Relaxed point defects in LiTaO3 (R3c)

Each is one defect in a periodic cell, named by the atoms that it adds and removes. Nearby atoms may have rearranged, and its site needn't be the most stable one. Unless it was free, the lattice is the bulk crystal's, which may come from another functional.

Co in place of one Ta atom (CoLi16O48Ta15, charge -2), loosely relaxed in r2SCAN:
80
Lattice="-5.1368 -8.8972 0 -10.2736 0 0 -5.1368 -2.9657 -9.2009" pbc="T T T"
Li -15.427 -11.813 -9.183
Li -12.875 -7.451 -9.186
Li -17.93 -7.429 -9.184
Li -5.144 -2.968 -8.966
Ta -18.012 -10.393 -8.463
Ta -12.816 -10.398 -8.464
Ta -15.399 -5.894 -8.464
Ta -10.273 -5.926 -8.468
O -9.31 -10.661 -7.459
O -14.491 -10.589 -7.521
O -17.334 -8.849 -7.516
O -12.199 -8.825 -7.542
O -14.413 -7.254 -7.51
O -9.301 -7.268 -7.5
O -6.805 -6.156 -7.542
O -11.925 -6.11 -7.51
O -14.86 -4.403 -7.453
O -9.599 -4.413 -7.508
O -11.818 -2.813 -7.536
O -6.662 -2.725 -7.456
Li -15.413 -8.903 -6.899
Li -10.299 -9.052 -6.826
Li -12.958 -4.359 -6.825
Li -7.554 -4.399 -6.832
Co -5.137 -2.963 -6.267
Ta -12.842 -7.413 -6.188
Ta -7.709 -7.413 -6.191
Ta -10.278 -2.969 -6.187
O -10.838 -10.353 -5.214
O -16.067 -10.332 -5.225
O -13.84 -8.754 -5.226
O -8.675 -8.729 -5.201
O -16.326 -7.612 -5.22
O -11.201 -7.63 -5.224
O -13.495 -5.918 -5.203
O -8.341 -5.882 -5.225
O -11.278 -4.292 -5.231
O -6.157 -4.204 -5.21
O -13.82 -3.23 -5.216
O -8.653 -3.148 -5.199
Li -7.637 -1.526 -4.653
Li -5.134 -5.851 -4.643
Li -2.635 -1.524 -4.644
Li -10.274 -5.936 -4.494
Ta -10.304 -8.989 -3.953
Ta -12.906 -4.37 -3.953
Ta -7.606 -4.428 -3.955
Ta -15.409 -8.892 -3.878
O -11.947 -9.115 -2.93
O -6.78 -9.083 -2.908
O -14.743 -7.384 -2.904
O -9.658 -7.389 -2.941
O -6.682 -5.784 -2.926
O -11.849 -5.728 -2.935
O -9.315 -4.666 -2.941
O -4.214 -4.669 -2.89
O -12.194 -2.89 -2.934
O -7.069 -2.915 -2.88
O -9.3 -1.328 -2.896
O -4.134 -1.319 -2.879
Li -12.792 -7.374 -2.267
Li -7.763 -7.393 -2.269
Li -10.265 -3.028 -2.269
Li -5.137 -2.97 -2.297
Ta -10.275 -5.929 -1.646
Ta -5.148 -5.937 -1.585
Ta -7.707 -1.472 -1.59
Ta -2.563 -1.484 -1.586
O -13.5 -8.853 -0.603
O -8.34 -8.869 -0.586
O -6.133 -7.268 -0.615
O -11.299 -7.239 -0.64
O -8.632 -6.167 -0.633
O -13.788 -6.14 -0.581
O -10.892 -4.392 -0.631
O -5.787 -4.406 -0.613
O -8.698 -2.787 -0.582
O -3.565 -2.814 -0.616
O -11.196 -1.681 -0.607
O -6.061 -1.682 -0.608

Co in place of one Ta atom (CoLi16O48Ta15, atomic moments summing to 1.9 μB), loosely relaxed in r2SCAN:
80
Lattice="-5.1368 -8.8972 0 -10.2736 0 0 -5.1368 -2.9657 -9.2009" pbc="T T T"
Li -15.414 -11.846 -9.17
Li -17.965 -7.422 -9.168
Li -12.853 -7.42 -9.172
Li -5.135 -2.962 -9.03
Ta -18.017 -10.391 -8.454
Ta -12.804 -10.405 -8.454
Ta -15.399 -5.88 -8.459
Ta -10.271 -5.927 -8.477
O -9.351 -10.663 -7.456
O -14.482 -10.599 -7.521
O -17.341 -8.853 -7.519
O -12.196 -8.843 -7.529
O -9.285 -7.258 -7.507
O -14.411 -7.24 -7.515
O -11.922 -6.13 -7.52
O -6.789 -6.145 -7.531
O -9.62 -4.407 -7.51
O -11.841 -2.808 -7.524
O -14.837 -4.371 -7.442
O -6.649 -2.764 -7.44
Li -10.279 -8.982 -6.857
Li -15.411 -8.899 -6.879
Li -12.904 -4.417 -6.854
Li -7.626 -4.419 -6.845
Ta -12.849 -7.42 -6.196
Ta -7.7 -7.415 -6.195
Ta -10.279 -2.954 -6.19
Co -5.148 -2.953 -6.195
O -10.855 -10.427 -5.258
O -6.083 -4.199 -5.252
O -13.892 -3.167 -5.253
O -16.058 -10.325 -5.228
O -13.846 -8.743 -5.229
O -8.707 -8.738 -5.224
O -11.198 -7.668 -5.227
O -16.33 -7.617 -5.221
O -13.478 -5.891 -5.221
O -8.31 -5.866 -5.234
O -11.323 -4.267 -5.236
O -8.646 -3.168 -5.203
Li -10.271 -5.927 -4.555
Li -5.124 -5.892 -4.619
Li -7.685 -1.508 -4.615
Li -2.598 -1.487 -4.614
Ta -15.408 -8.891 -3.874
Ta -10.255 -8.91 -3.895
Ta -12.864 -4.454 -3.891
Ta -7.687 -4.43 -3.903
O -11.925 -9.134 -2.959
O -12.213 -2.906 -2.959
O -6.786 -9.097 -2.92
O -14.752 -7.372 -2.912
O -9.646 -7.387 -2.922
O -6.686 -5.765 -2.946
O -11.846 -5.749 -2.92
O -9.327 -4.671 -2.93
O -4.219 -4.66 -2.912
O -7.052 -2.915 -2.921
O -9.28 -1.327 -2.912
O -4.131 -1.331 -2.917
Li -12.824 -7.416 -2.26
Li -7.714 -7.406 -2.265
Li -10.272 -2.983 -2.273
Li -5.135 -2.968 -2.275
Ta -10.274 -5.926 -1.555
Ta -5.149 -5.935 -1.581
Ta -7.707 -1.469 -1.584
Ta -2.562 -1.487 -1.584
O -8.331 -8.87 -0.59
O -13.491 -8.845 -0.615
O -6.145 -7.264 -0.619
O -11.294 -7.248 -0.625
O -8.632 -6.159 -0.61
O -13.793 -6.146 -0.581
O -10.903 -4.392 -0.618
O -5.787 -4.402 -0.624
O -8.704 -2.783 -0.594
O -3.568 -2.813 -0.626
O -11.193 -1.69 -0.614
O -6.061 -1.683 -0.619

Co in place of one Ta atom (CoLi16O48Ta15, charge +2, atomic moments summing to 3.8 μB), loosely relaxed in r2SCAN:
80
Lattice="-5.1368 -8.8972 0 -10.2736 0 0 -5.1368 -2.9657 -9.2009" pbc="T T T"
Li -12.784 -7.354 -9.151
Li -10.283 -2.994 -9.151
Li -7.713 -7.462 -9.124
Ta -18.061 -10.421 -8.464
Ta -12.839 -10.359 -8.482
Ta -15.388 -5.968 -8.502
Ta -10.233 -5.949 -8.488
O -9.472 -10.718 -7.605
O -6.725 -2.918 -7.604
O -14.494 -10.599 -7.52
O -17.392 -8.887 -7.499
O -14.375 -7.28 -7.511
O -9.255 -7.265 -7.5
O -11.893 -6.229 -7.534
O -6.741 -6.157 -7.515
O -14.656 -4.471 -7.503
O -9.679 -4.414 -7.488
O -11.892 -2.817 -7.499
O -12.144 -8.941 -7.415
Li -12.737 -4.549 -6.968
Li -10.226 -8.959 -6.878
Li -15.425 -8.903 -6.86
Li -7.751 -4.502 -6.862
Co -5.296 -3.186 -6.541
Ta -12.835 -7.431 -6.172
Ta -7.674 -7.43 -6.182
Ta -10.305 -2.918 -6.195
O -6.196 -4.252 -5.466
O -16.07 -10.305 -5.225
O -13.825 -8.754 -5.21
O -11.187 -7.659 -5.165
O -16.303 -7.615 -5.218
O -8.327 -5.856 -5.248
O -13.459 -5.836 -5.232
O -11.413 -4.221 -5.233
O -8.679 -3.174 -5.206
O -10.648 -10.441 -5.121
O -8.68 -8.688 -5.147
O -4.418 -2.46 -5.137
Li -10.23 -5.906 -4.729
Li -5.123 -5.882 -4.615
Li -7.79 -1.52 -4.472
Li -7.649 -10.249 -4.437
Ta -15.377 -8.879 -3.872
Ta -7.772 -4.445 -3.883
Ta -10.196 -8.771 -3.775
Ta -12.743 -4.598 -3.782
O -6.674 -5.739 -2.992
O -4.216 -4.642 -2.997
O -12.26 -2.935 -2.974
O -7.038 -2.911 -2.983
O -11.876 -9.121 -2.938
O -6.75 -9.135 -2.907
O -14.741 -7.363 -2.91
O -11.817 -5.878 -2.851
O -9.369 -4.65 -2.911
O -9.241 -1.325 -2.934
O -9.517 -7.306 -2.826
O -4.116 -1.26 -2.84
Li -5.117 -2.953 -2.354
Li -7.585 -7.418 -2.309
Li -10.273 -2.932 -2.299
Li -12.863 -7.507 -2.183
Ta -5.139 -5.908 -1.61
Ta -7.671 -1.517 -1.593
Ta -10.232 -5.953 -1.465
Ta -2.556 -1.49 -1.545
O -13.448 -8.851 -0.668
O -6.186 -7.219 -0.669
O -8.33 -8.862 -0.581
O -11.251 -7.255 -0.564
O -13.786 -6.156 -0.609
O -10.936 -4.403 -0.616
O -5.765 -4.389 -0.648
O -8.68 -2.83 -0.629
O -3.529 -2.833 -0.591
O -11.153 -1.706 -0.622
O -6.044 -1.707 -0.611
O -8.599 -6.073 -0.515
Li -15.401 -8.866 -0.125

Co in place of one Ta atom (CoLi16O48Ta15, charge +4), loosely relaxed in r2SCAN:
80
Lattice="-5.1368 -8.8972 0 -10.2736 0 0 -5.1368 -2.9657 -9.2009" pbc="T T T"
Li -7.729 -7.395 -9.127
Li -12.817 -7.312 -9.137
Li -10.157 -3.085 -9.126
Ta -17.742 -10.383 -8.63
Ta -12.861 -10.317 -8.517
Ta -10.277 -5.951 -8.479
Ta -15.436 -5.884 -8.449
O -14.459 -10.63 -7.525
O -17.348 -8.899 -7.491
O -12.181 -8.866 -7.451
O -9.276 -7.251 -7.489
O -14.415 -7.217 -7.487
O -11.935 -6.169 -7.53
O -6.825 -6.172 -7.538
O -9.649 -4.417 -7.506
O -14.977 -4.323 -7.502
O -11.829 -2.839 -7.505
O -6.745 -2.782 -7.396
O -9.226 -10.713 -7.102
Li -12.95 -4.448 -6.96
Li -7.792 -4.537 -6.896
Li -15.387 -8.9 -6.794
Li -10.304 -8.747 -6.758
Ta -12.882 -7.385 -6.178
Ta -7.682 -7.441 -6.193
Ta -10.295 -2.992 -6.167
Co -5.465 -2.915 -6.226
O -13.962 -2.564 -5.981
O -11.077 -10.463 -5.202
O -16.022 -10.347 -5.215
O -13.865 -8.703 -5.21
O -8.772 -8.716 -5.23
O -16.334 -7.646 -5.21
O -11.224 -7.65 -5.196
O -8.248 -5.853 -5.217
O -13.486 -5.774 -5.24
O -11.327 -4.283 -5.181
O -6.007 -4.158 -5.192
O -8.599 -3.221 -5.232
Li -10.198 -5.984 -4.761
Li -15.368 -5.962 -4.558
Li -7.821 -1.489 -4.555
Li -7.656 -10.261 -4.495
Ta -15.407 -8.897 -3.86
Ta -10.269 -8.849 -3.835
Ta -12.742 -4.622 -3.771
Ta -7.735 -4.453 -3.848
O -12.274 -2.936 -3.022
O -4.153 -1.345 -2.957
O -11.921 -9.108 -2.906
O -6.801 -9.141 -2.946
O -14.775 -7.357 -2.906
O -9.595 -7.364 -2.893
O -6.687 -5.75 -2.914
O -4.194 -4.675 -2.932
O -9.375 -4.631 -2.892
O -7.049 -2.912 -2.924
O -9.257 -1.309 -2.9
O -11.847 -5.899 -2.799
Li -12.914 -7.528 -2.365
Li -7.645 -7.464 -2.372
Li -5.126 -2.995 -2.289
Li -10.311 -2.872 -2.273
Ta -7.687 -1.487 -1.566
Ta -2.6 -1.521 -1.604
Ta -10.186 -5.874 -1.55
Ta -5.137 -5.942 -1.548
O -11.206 -1.78 -0.702
O -8.282 -8.866 -0.591
O -13.473 -8.837 -0.58
O -11.122 -7.315 -0.56
O -6.092 -7.292 -0.558
O -8.557 -6.077 -0.575
O -10.93 -4.46 -0.582
O -5.782 -4.416 -0.615
O -8.719 -2.77 -0.578
O -3.59 -2.827 -0.63
O -6.053 -1.698 -0.604
O -13.777 -6.195 -0.524
Li -10.271 -0.11 -0.151

Co in place of one Ta atom (CoLi16O48Ta15, charge -4), loosely relaxed in r2SCAN:
80
Lattice="-5.1368 -8.8972 0 -10.2736 0 0 -5.1368 -2.9657 -9.2009" pbc="T T T"
Li -15.417 -11.802 -9.186
Li -12.872 -7.458 -9.185
Li -5.128 -2.959 -8.889
Ta -18.003 -10.378 -8.47
Ta -12.808 -10.412 -8.483
Ta -15.392 -5.9 -8.467
Ta -10.261 -5.942 -8.505
O -14.5 -10.566 -7.517
O -9.316 -10.576 -7.512
O -17.313 -8.836 -7.516
O -12.217 -8.835 -7.501
O -14.412 -7.258 -7.51
O -9.289 -7.273 -7.503
O -11.925 -6.091 -7.502
O -6.799 -6.138 -7.523
O -14.788 -4.408 -7.514
O -9.61 -4.416 -7.483
O -11.821 -2.805 -7.528
O -6.675 -2.757 -7.489
Li -15.398 -8.897 -6.906
Li -10.31 -9.063 -6.816
Li -7.528 -4.387 -6.808
Li -12.965 -4.333 -6.818
Co -5.136 -2.969 -6.257
Ta -12.804 -7.39 -6.21
Ta -7.715 -7.403 -6.197
Ta -10.248 -2.977 -6.214
O -16.063 -10.328 -5.214
O -10.906 -10.286 -5.185
O -13.833 -8.708 -5.191
O -8.673 -8.736 -5.203
O -16.333 -7.607 -5.218
O -11.177 -7.588 -5.222
O -13.51 -5.897 -5.196
O -8.362 -5.89 -5.213
O -11.262 -4.259 -5.199
O -6.171 -4.297 -5.199
O -13.766 -3.197 -5.208
O -8.619 -3.138 -5.212
Li -5.137 -5.867 -4.626
Li -7.643 -1.496 -4.642
Li -2.622 -1.529 -4.638
Li -10.271 -5.912 -4.476
Ta -10.303 -8.985 -3.956
Ta -12.906 -4.378 -3.974
Ta -7.592 -4.423 -3.956
Ta -15.396 -8.909 -3.916
O -11.933 -9.074 -2.894
O -6.781 -9.072 -2.902
O -14.767 -7.39 -2.877
O -9.633 -7.363 -2.942
O -6.695 -5.783 -2.899
O -11.831 -5.741 -2.94
O -9.318 -4.647 -2.942
O -4.23 -4.645 -2.89
O -12.195 -2.905 -2.888
O -7.045 -2.9 -2.883
O -9.278 -1.333 -2.906
O -4.132 -1.321 -2.887
Li -12.791 -7.355 -2.25
Li -5.12 -2.965 -2.295
Li -7.764 -7.387 -2.233
Li -10.261 -3.037 -2.25
Ta -10.265 -5.924 -1.662
Ta -5.122 -5.939 -1.606
Ta -7.701 -1.465 -1.596
Ta -2.528 -1.475 -1.61
O -13.49 -8.848 -0.596
O -8.354 -8.848 -0.6
O -11.276 -7.234 -0.644
O -6.122 -7.236 -0.575
O -13.743 -6.119 -0.62
O -8.62 -6.146 -0.645
O -10.887 -4.378 -0.65
O -5.79 -4.397 -0.598
O -8.682 -2.784 -0.591
O -3.555 -2.782 -0.587
O -11.177 -1.666 -0.604
O -6.05 -1.672 -0.611
Li -12.775 -4.453 0.001

Co in place of one Ta atom (CoLi16O48Ta15, charge -3, atomic moments summing to 3 μB), loosely relaxed in r2SCAN:
80
Lattice="-5.1368 -8.8972 0 -10.2736 0 0 -5.1368 -2.9657 -9.2009" pbc="T T T"
Li -15.436 -11.816 -9.191
Li -12.87 -7.459 -9.191
Li -17.927 -7.425 -9.191
Li -5.134 -2.965 -8.907
Ta -18.004 -10.376 -8.468
Ta -12.834 -10.399 -8.467
Ta -15.395 -5.909 -8.467
Ta -10.272 -5.927 -8.474
O -9.322 -10.546 -7.553
O -14.761 -4.437 -7.556
O -6.741 -2.789 -7.552
O -14.508 -10.578 -7.525
O -17.316 -8.836 -7.522
O -12.201 -8.832 -7.53
O -14.414 -7.273 -7.512
O -9.293 -7.265 -7.508
O -11.924 -6.119 -7.517
O -6.798 -6.149 -7.525
O -9.606 -4.409 -7.517
O -11.824 -2.808 -7.524
Li -15.414 -8.902 -6.903
Li -10.318 -9.071 -6.808
Li -7.525 -4.402 -6.804
Li -12.965 -4.326 -6.812
Ta -12.834 -7.402 -6.186
Ta -7.725 -7.41 -6.185
Ta -10.273 -2.984 -6.183
Co -5.135 -2.967 -6.166
O -16.057 -10.337 -5.218
O -10.933 -10.241 -5.183
O -13.84 -8.745 -5.22
O -8.679 -8.741 -5.206
O -16.335 -7.619 -5.213
O -11.204 -7.586 -5.213
O -13.504 -5.91 -5.208
O -8.382 -5.908 -5.213
O -6.211 -4.351 -5.183
O -11.238 -4.312 -5.221
O -13.666 -3.205 -5.197
O -8.639 -3.148 -5.209
Li -7.657 -1.514 -4.654
Li -2.613 -1.517 -4.653
Li -5.142 -5.876 -4.643
Li -10.274 -5.939 -4.475
Ta -10.316 -8.977 -3.932
Ta -15.41 -8.894 -3.887
Ta -12.894 -4.37 -3.933
Ta -7.614 -4.443 -3.935
O -9.634 -7.367 -2.952
O -11.941 -9.081 -2.879
O -6.78 -9.09 -2.914
O -14.751 -7.38 -2.913
O -11.84 -5.756 -2.947
O -6.713 -5.796 -2.877
O -9.342 -4.653 -2.947
O -4.23 -4.656 -2.906
O -12.174 -2.91 -2.887
O -7.055 -2.908 -2.896
O -9.294 -1.325 -2.902
O -4.139 -1.334 -2.891
Li -7.77 -7.399 -2.254
Li -10.261 -3.032 -2.251
Li -5.141 -2.969 -2.295
Li -12.796 -7.362 -2.246
Ta -10.274 -5.931 -1.655
Ta -5.144 -5.943 -1.582
Ta -7.717 -1.475 -1.587
Ta -2.561 -1.479 -1.585
O -11.281 -7.25 -0.655
O -8.627 -6.148 -0.653
O -13.497 -8.862 -0.599
O -8.369 -8.849 -0.634
O -6.123 -7.263 -0.61
O -13.752 -6.125 -0.636
O -10.907 -4.399 -0.647
O -5.78 -4.405 -0.61
O -8.698 -2.822 -0.627
O -3.567 -2.81 -0.611
O -11.204 -1.682 -0.607
O -6.063 -1.69 -0.607

Co in place of one Ta atom (CoLi16O48Ta15, charge -1, atomic moments summing to 1 μB), loosely relaxed in r2SCAN:
80
Lattice="-5.1368 -8.8972 0 -10.2736 0 0 -5.1368 -2.9657 -9.2009" pbc="T T T"
Li -15.424 -11.83 -9.18
Li -17.948 -7.42 -9.174
Li -12.862 -7.429 -9.176
Li -5.132 -2.963 -8.983
Ta -18.011 -10.386 -8.46
Ta -12.811 -10.395 -8.458
Ta -15.404 -5.89 -8.461
Ta -10.272 -5.923 -8.469
O -14.481 -10.592 -7.516
O -17.34 -8.849 -7.514
O -12.2 -8.834 -7.53
O -9.294 -7.26 -7.5
O -14.415 -7.245 -7.51
O -11.928 -6.12 -7.514
O -6.799 -6.149 -7.538
O -9.614 -4.405 -7.507
O -11.831 -2.802 -7.527
O -9.333 -10.652 -7.448
O -14.854 -4.383 -7.436
O -6.644 -2.74 -7.434
Li -15.415 -8.897 -6.882
Li -10.295 -9.028 -6.831
Li -12.935 -4.388 -6.837
Li -7.56 -4.413 -6.835
Ta -12.845 -7.41 -6.188
Ta -7.71 -7.409 -6.187
Ta -10.28 -2.963 -6.186
Co -5.132 -2.955 -6.22
O -10.849 -10.375 -5.233
O -16.063 -10.324 -5.227
O -13.843 -8.746 -5.225
O -8.684 -8.723 -5.2
O -16.328 -7.61 -5.22
O -11.204 -7.641 -5.221
O -13.494 -5.9 -5.212
O -8.325 -5.867 -5.228
O -11.311 -4.272 -5.235
O -6.134 -4.196 -5.226
O -13.862 -3.19 -5.24
O -8.657 -3.152 -5.193
Li -5.142 -5.867 -4.655
Li -7.652 -1.517 -4.669
Li -2.621 -1.504 -4.646
Li -10.27 -5.935 -4.522
Ta -10.287 -8.96 -3.926
Ta -15.409 -8.889 -3.877
Ta -12.893 -4.41 -3.918
Ta -7.638 -4.416 -3.927
O -11.942 -9.117 -2.937
O -6.785 -9.088 -2.911
O -14.75 -7.373 -2.907
O -9.664 -7.388 -2.931
O -6.689 -5.773 -2.93
O -11.858 -5.726 -2.929
O -9.32 -4.672 -2.935
O -4.224 -4.653 -2.901
O -12.207 -2.896 -2.946
O -7.067 -2.913 -2.883
O -9.299 -1.322 -2.894
O -4.138 -1.321 -2.887
Li -12.811 -7.393 -2.269
Li -7.747 -7.402 -2.285
Li -10.268 -3.007 -2.279
Li -5.142 -2.964 -2.266
Ta -10.269 -5.925 -1.606
Ta -5.151 -5.937 -1.582
Ta -7.713 -1.465 -1.583
Ta -2.562 -1.481 -1.583
O -8.333 -8.866 -0.581
O -13.5 -8.845 -0.6
O -6.136 -7.264 -0.607
O -11.299 -7.236 -0.631
O -8.632 -6.164 -0.617
O -13.791 -6.139 -0.581
O -10.895 -4.391 -0.624
O -5.788 -4.402 -0.615
O -8.705 -2.78 -0.579
O -3.569 -2.81 -0.618
O -11.198 -1.682 -0.603
O -6.064 -1.68 -0.61

Co in place of one Ta atom (CoLi16O48Ta15, charge +1, atomic moments summing to 2.7 μB), loosely relaxed in r2SCAN:
80
Lattice="-5.1368 -8.8972 0 -10.2736 0 0 -5.1368 -2.9657 -9.2009" pbc="T T T"
Li -12.84 -7.408 -9.162
Li -7.708 -7.417 -9.161
Li -10.271 -2.97 -9.164
Li -5.131 -2.965 -9.037
Ta -12.801 -10.409 -8.451
Ta -15.397 -5.878 -8.454
Ta -10.272 -5.928 -8.487
Ta -18.026 -10.395 -8.449
O -14.479 -10.602 -7.52
O -9.371 -10.649 -7.464
O -17.346 -8.854 -7.516
O -12.186 -8.859 -7.512
O -14.406 -7.238 -7.512
O -9.272 -7.247 -7.513
O -11.918 -6.149 -7.525
O -6.78 -6.134 -7.516
O -14.814 -4.362 -7.452
O -9.634 -4.402 -7.52
O -11.856 -2.807 -7.507
O -6.647 -2.784 -7.443
Li -15.41 -8.898 -6.871
Li -10.262 -8.936 -6.882
Li -12.874 -4.449 -6.883
Li -7.678 -4.426 -6.87
Ta -12.852 -7.423 -6.198
Ta -7.692 -7.416 -6.199
Ta -10.28 -2.951 -6.197
Co -5.143 -2.964 -6.175
O -10.88 -10.469 -5.281
O -6.04 -4.191 -5.286
O -13.916 -3.133 -5.271
O -16.051 -10.328 -5.226
O -13.849 -8.74 -5.228
O -8.723 -8.735 -5.231
O -11.197 -7.677 -5.223
O -16.332 -7.625 -5.222
O -13.473 -5.873 -5.23
O -8.296 -5.852 -5.229
O -11.332 -4.263 -5.234
O -8.629 -3.189 -5.224
Li -7.712 -10.354 -4.596
Li -15.384 -5.932 -4.606
Li -10.272 -5.932 -4.586
Li -7.719 -1.505 -4.602
Ta -15.408 -8.893 -3.872
Ta -10.232 -8.851 -3.867
Ta -12.822 -4.497 -3.864
Ta -7.759 -4.437 -3.861
O -11.909 -9.136 -2.97
O -6.694 -5.752 -2.957
O -4.23 -4.651 -2.952
O -12.222 -2.915 -2.966
O -6.789 -9.104 -2.924
O -14.757 -7.365 -2.919
O -9.623 -7.361 -2.904
O -11.844 -5.776 -2.898
O -9.361 -4.651 -2.904
O -7.046 -2.913 -2.949
O -9.275 -1.328 -2.915
O -4.137 -1.332 -2.94
Li -7.683 -7.409 -2.257
Li -10.291 -2.952 -2.252
Li -5.137 -2.968 -2.281
Li -12.844 -7.443 -2.249
Ta -5.148 -5.931 -1.585
Ta -7.702 -1.473 -1.587
Ta -2.565 -1.488 -1.586
Ta -10.277 -5.931 -1.498
O -8.327 -8.867 -0.593
O -13.479 -8.842 -0.626
O -11.285 -7.259 -0.602
O -6.151 -7.255 -0.625
O -13.792 -6.148 -0.587
O -8.628 -6.145 -0.589
O -10.917 -4.397 -0.598
O -5.784 -4.4 -0.632
O -8.705 -2.783 -0.596
O -3.57 -2.814 -0.634
O -11.195 -1.698 -0.619
O -6.058 -1.687 -0.627

Co in place of one Ta atom (CoLi16O48Ta15, charge +3, atomic moments summing to 4.6 μB), loosely relaxed in r2SCAN:
80
Lattice="-5.1368 -8.8972 0 -10.2736 0 0 -5.1368 -2.9657 -9.2009" pbc="T T T"
Li -7.733 -7.466 -9.114
Li -12.79 -7.363 -9.128
Li -10.255 -2.996 -9.131
Ta -18.024 -10.437 -8.471
Ta -12.833 -10.353 -8.483
Ta -15.407 -6.001 -8.53
Ta -10.235 -5.943 -8.528
O -6.755 -2.942 -7.618
O -9.472 -10.766 -7.544
O -14.49 -10.624 -7.507
O -17.41 -8.89 -7.474
O -14.369 -7.276 -7.5
O -11.857 -6.242 -7.486
O -6.724 -6.146 -7.489
O -14.587 -4.477 -7.549
O -11.895 -2.817 -7.454
O -12.142 -8.949 -7.4
O -9.254 -7.216 -7.45
O -9.699 -4.449 -7.44
Li -12.695 -4.569 -6.957
Li -15.417 -8.912 -6.858
Li -10.216 -8.893 -6.895
Li -7.772 -4.502 -6.887
Co -5.25 -3.241 -6.696
Ta -12.854 -7.444 -6.164
Ta -7.651 -7.431 -6.168
Ta -10.288 -2.906 -6.178
Li -10.256 -5.913 -5.583
O -6.003 -4.269 -5.547
O -16.066 -10.314 -5.197
O -13.823 -8.771 -5.195
O -16.294 -7.624 -5.198
O -11.183 -7.645 -5.162
O -13.444 -5.842 -5.216
O -8.284 -5.83 -5.239
O -11.384 -4.251 -5.225
O -8.646 -3.199 -5.199
O -10.79 -10.378 -5.07
O -8.714 -8.681 -5.146
O -4.65 -2.33 -5.128
Li -15.371 -5.911 -4.573
Li -7.789 -1.541 -4.494
Li -7.648 -10.222 -4.406
Ta -15.37 -8.88 -3.858
Ta -12.687 -4.652 -3.751
Ta -7.862 -4.462 -3.822
Ta -10.196 -8.675 -3.737
O -6.677 -5.718 -2.981
O -4.19 -4.659 -2.995
O -12.274 -2.941 -2.989
O -7.038 -2.911 -2.994
O -11.856 -9.087 -2.896
O -6.739 -9.138 -2.888
O -14.748 -7.366 -2.89
O -9.229 -1.321 -2.912
O -4.118 -1.23 -2.86
O -11.836 -5.912 -2.755
O -9.389 -4.595 -2.792
O -9.468 -7.286 -2.742
Li -5.104 -2.955 -2.394
Li -7.551 -7.422 -2.275
Li -10.314 -2.882 -2.288
Li -12.888 -7.525 -2.19
Ta -5.13 -5.894 -1.612
Ta -7.66 -1.521 -1.597
Ta -2.578 -1.485 -1.556
Ta -10.249 -5.964 -1.447
O -13.442 -8.858 -0.651
O -6.192 -7.212 -0.669
O -8.335 -8.866 -0.578
O -13.816 -6.168 -0.557
O -10.96 -4.419 -0.565
O -5.784 -4.39 -0.636
O -8.67 -2.824 -0.611
O -3.536 -2.847 -0.6
O -11.166 -1.735 -0.637
O -6.034 -1.695 -0.6
O -11.254 -7.27 -0.495
O -8.621 -6.066 -0.468
Li -15.411 -8.88 -0.291
